Relaxed structures: MgAs2

The outermost plane of As on both faces of a (001) film of MgAs2 was replaced by P, Sb or Bi. The film has 24 atoms in its cell. They relaxed, at the in-plane lattice that an earlier step gave it.

A (001) film of MgAs2, about 8 Å thick, relaxed in PBEsol:
24
Lattice="9.7702 0 0 0 7.9888 0 0 0 20.1862" pbc="T T F"
As 2.132 6.436 6.687
As 3.499 4.376 6.924
Mg 2.3 2.258 7.723
Mg 6.307 2.74 7.953
As 3.28 7.886 8.211
As 6.959 0.28 8.291
Mg 0.489 5.93 8.596
As 8.33 4.12 8.886
As 4.488 4.195 9.12
As 0.247 2.46 9.252
Mg 5.276 6.695 9.444
As 9.061 0.243 9.486
Mg 6.319 1.294 10.743
As 2.534 7.746 10.7
As 1.578 5.528 10.935
As 7.107 3.794 11.067
As 3.265 3.869 11.301
Mg 1.335 2.059 11.59
As 4.635 7.709 11.895
As 8.315 0.103 11.975
Mg 5.287 5.248 12.234
Mg 9.295 5.73 12.463
As 8.096 3.613 13.262
As 9.463 1.553 13.499

A (001) film of MgAs2, about 8 Å thick, relaxed in r2SCAN:
24
Lattice="9.7702 0 0 0 7.9888 0 0 0 20.1862" pbc="T T F"
As 1.995 6.406 6.692
As 3.409 4.376 6.845
Mg 2.208 2.247 7.605
Mg 6.317 2.765 8.041
As 3.199 7.896 8.115
As 6.93 0.31 8.307
Mg 0.424 5.942 8.667
As 8.333 4.099 8.972
As 4.44 4.243 9.013
As 0.231 2.412 9.217
Mg 5.185 6.752 9.351
As 9.009 0.233 9.505
As 2.586 7.755 10.681
Mg 6.41 1.237 10.835
As 1.593 5.577 10.969
As 7.155 3.745 11.173
As 3.261 3.889 11.214
Mg 1.4 2.047 11.52
As 4.665 7.679 11.88
As 8.396 0.092 12.072
Mg 5.278 5.224 12.145
Mg 9.387 5.742 12.581
As 8.186 3.613 13.342
As 9.6 1.583 13.494

A (001) film of MgAs2, about 8 Å thick, with P for the outermost As, relaxed in PBEsol:
24
Lattice="9.7702 0 0 0 7.9888 0 0 0 19.811" pbc="T T F"
P 2.095 6.474 6.604
As 3.384 4.511 6.721
Mg 2.285 2.327 7.545
Mg 6.328 2.742 7.843
As 3.231 7.908 7.96
As 6.967 0.282 8.109
Mg 0.471 5.949 8.394
As 8.334 4.131 8.736
As 4.455 4.228 8.874
As 0.241 2.462 9.092
Mg 5.221 6.738 9.209
As 9.056 0.243 9.322
As 2.539 7.745 10.489
Mg 6.374 1.251 10.602
As 1.583 5.527 10.719
As 7.139 3.761 10.937
As 3.261 3.858 11.075
Mg 1.354 2.04 11.417
As 4.628 7.707 11.702
As 8.363 0.08 11.851
Mg 5.267 5.247 11.968
Mg 9.31 5.662 12.266
As 8.21 3.478 13.09
P 9.5 1.515 13.207

A (001) film of MgAs2, about 8 Å thick, with P for the outermost As, relaxed in r2SCAN:
24
Lattice="9.7702 0 0 0 7.9888 0 0 0 19.811" pbc="T T F"
P 1.979 6.417 6.614
As 3.307 4.477 6.654
Mg 2.191 2.284 7.417
Mg 6.325 2.771 7.904
As 3.165 7.895 7.862
As 6.924 0.315 8.121
Mg 0.409 5.961 8.472
As 8.339 4.104 8.807
As 4.412 4.261 8.786
As 0.226 2.406 9.046
Mg 5.148 6.777 9.136
As 8.994 0.234 9.335
As 2.601 7.755 10.476
Mg 6.447 1.211 10.675
As 1.599 5.583 10.765
As 7.183 3.728 11.025
As 3.256 3.885 11.004
Mg 1.415 2.028 11.339
As 4.671 7.674 11.69
As 8.43 0.094 11.949
Mg 5.27 5.217 11.907
Mg 9.404 5.705 12.394
P 9.615 1.572 13.197
As 8.288 3.512 13.157

A (001) film of MgAs2, about 8 Å thick, with Sb for the outermost As, relaxed in PBEsol:
24
Lattice="9.7702 0 0 0 7.9888 0 0 0 19.811" pbc="T T F"
Sb 2.253 6.32 6.35
As 3.708 4.091 6.757
Mg 2.319 2.096 7.502
Mg 6.249 2.742 7.582
As 6.923 0.283 8.087
As 3.392 7.822 8.133
Mg 0.475 5.916 8.45
As 8.313 4.093 8.627
As 0.262 2.459 9.006
As 4.543 4.11 9.037
As 9.046 0.26 9.253
Mg 5.42 6.585 9.375
Mg 6.175 1.404 10.436
As 2.548 7.728 10.559
As 7.052 3.879 10.774
As 1.562 5.53 10.805
As 3.281 3.895 11.184
Mg 1.35 2.073 11.361
As 8.202 0.167 11.678
As 4.672 7.706 11.724
Mg 5.346 5.246 12.229
Mg 9.276 5.893 12.309
As 7.887 3.898 13.054
Sb 9.342 1.669 13.461

A (001) film of MgAs2, about 8 Å thick, with Sb for the outermost As, relaxed in r2SCAN:
24
Lattice="9.7702 0 0 0 7.9888 0 0 0 19.811" pbc="T T F"
Sb 2.121 6.3 6.335
As 3.662 4.122 6.7
Mg 2.255 2.136 7.413
Mg 6.261 2.766 7.677
As 3.286 7.86 8.046
As 6.909 0.311 8.1
Mg 0.425 5.923 8.506
As 8.319 4.081 8.698
As 0.248 2.42 8.978
As 4.512 4.177 8.961
As 9.012 0.25 9.264
Mg 5.288 6.67 9.258
As 2.583 7.739 10.547
Mg 6.307 1.319 10.553
As 1.577 5.569 10.833
As 7.083 3.812 10.85
As 3.276 3.908 11.113
Mg 1.4 2.066 11.305
As 4.685 7.678 11.711
As 8.309 0.129 11.765
Mg 5.333 5.223 12.134
Mg 9.34 5.853 12.398
As 7.933 3.867 13.111
Sb 9.473 1.689 13.476

A (001) film of MgAs2, about 8 Å thick, with Bi for the outermost As, relaxed in PBEsol:
24
Lattice="9.7702 0 0 0 7.9888 0 0 0 19.811" pbc="T T F"
Bi 2.28 6.329 6.263
As 3.781 4.029 6.731
Mg 6.264 2.739 7.548
Mg 2.368 2.093 7.552
As 6.928 0.279 8.082
As 3.42 7.816 8.189
Mg 0.491 5.914 8.449
As 8.313 4.101 8.638
As 0.271 2.47 8.999
As 4.564 4.095 9.036
As 9.062 0.266 9.233
Mg 5.464 6.562 9.408
Mg 6.131 1.426 10.403
As 2.533 7.722 10.578
As 7.031 3.893 10.775
As 1.554 5.519 10.812
As 3.281 3.888 11.173
Mg 1.334 2.075 11.362
As 8.175 0.173 11.622
As 4.666 7.71 11.729
Mg 5.331 5.25 12.263
Mg 9.227 5.896 12.26
As 7.814 3.96 13.08
Bi 9.315 1.66 13.548

A (001) film of MgAs2, about 8 Å thick, with Bi for the outermost As, relaxed in r2SCAN:
24
Lattice="9.7702 0 0 0 7.9888 0 0 0 19.811" pbc="T T F"
Bi 2.149 6.295 6.244
As 3.751 4.054 6.688
Mg 2.306 2.133 7.46
Mg 6.26 2.763 7.634
As 6.912 0.309 8.094
As 3.305 7.853 8.103
Mg 0.445 5.916 8.509
As 8.318 4.085 8.692
As 0.254 2.429 8.965
As 4.535 4.16 8.979
As 9.025 0.253 9.242
Mg 5.323 6.648 9.285
Mg 6.272 1.341 10.526
As 2.57 7.736 10.569
As 7.06 3.829 10.832
As 1.571 5.559 10.846
As 3.277 3.904 11.119
Mg 1.379 2.073 11.302
As 8.289 0.136 11.708
As 4.682 7.68 11.717
Mg 5.335 5.225 12.177
Mg 9.289 5.856 12.351
As 7.844 3.935 13.123
Bi 9.446 1.694 13.567
